Relaxed point defects in Lu2O3 (Ia-3)

Each is one defect in a periodic cell, named by the atoms that it adds and removes. Nearby atoms may have rearranged, and its site needn't be the most stable one. Unless it was free, the lattice is the bulk crystal's, which may come from another functional.

One interstitial Ni atom (Lu32NiO48), relaxed in r2SCAN with the lattice free:
81
Lattice="-10.3951 0 0.0229 0 -10.3968 0 -0.0229 0 10.3897" pbc="T T T"
Lu -0.064 -5.239 0.002
O -6.673 -9.044 1.011
O -3.714 -6.565 1.026
O -1.486 -1.345 1.019
O -9.073 -3.888 1.172
O -4.198 -3.734 1.339
O -1.041 -8.924 1.355
O -9.405 -6.708 1.377
O -6.193 -1.404 1.365
O -3.852 -9.382 1.467
O -6.542 -6.244 1.507
O -1.398 -4.18 1.471
O -9.064 -0.996 1.494
Lu -5.201 -7.806 2.264
Lu -0.044 -2.601 2.273
Lu -7.455 -10.37 2.62
Lu -2.961 -5.197 2.604
Lu -2.277 -0.002 2.6
Lu -8.15 -5.239 2.671
Lu -0.025 -7.805 2.947
Lu -5.227 -2.61 2.924
O -9.064 -9.39 3.745
O -1.371 -6.216 3.721
O -6.568 -4.184 3.737
O -3.87 -1.022 3.716
O -4.195 -6.673 3.847
O -6.225 -8.925 3.85
O -9.409 -3.73 3.89
O -1.042 -1.469 3.851
O -1.493 -9.053 4.183
O -8.959 -6.567 4.226
O -3.745 -3.845 4.175
O -6.689 -1.349 4.18
Lu -7.815 -8.158 5.203
Lu -2.618 -7.457 5.192
Lu -5.207 -5.196 5.188
Lu -0.028 -5.196 5.195
Lu -7.815 -2.936 5.203
Lu -2.618 -2.258 5.192
Lu -5.212 -0.009 5.19
Lu -0.024 -0.009 5.193
O -3.742 -9.053 6.2
O -6.672 -6.567 6.18
O -1.491 -3.845 6.208
O -8.942 -1.349 6.226
O -1.04 -6.673 6.536
O -6.221 -3.73 6.516
O -4.193 -1.469 6.532
O -9.405 -8.925 6.556
O -6.567 -9.39 6.661
O -3.865 -6.216 6.662
O -9.062 -4.184 6.669
O -1.366 -1.022 6.667
Lu -5.211 -7.805 7.436
Lu -10.404 -2.61 7.482
Lu -7.481 -5.239 7.735
Lu -8.176 -10.37 7.786
Lu -2.275 -5.197 7.779
Lu -2.958 -0.002 7.783
Lu -0.035 -7.806 8.119
Lu -5.191 -2.601 8.11
O -1.384 -9.382 8.916
O -9.089 -6.244 8.899
O -3.837 -4.18 8.912
O -6.567 -0.996 8.912
O -4.195 -8.924 9.028
O -6.226 -6.708 9.029
O -1.037 -3.734 9.044
O -9.438 -1.404 9.04
O -6.558 -3.888 9.234
O -8.958 -9.044 9.395
O -1.522 -6.565 9.357
O -3.75 -1.345 9.364
Lu -5.2 -10.37 10.386
Lu -0.059 -10.37 10.387
Lu -2.629 -8.146 10.386
Lu -7.827 -7.442 10.398
Lu -5.172 -5.239 10.381
Ni -7.827 -4.397 10.398
Lu -2.629 -2.942 10.386
Lu -7.827 -2.014 10.398
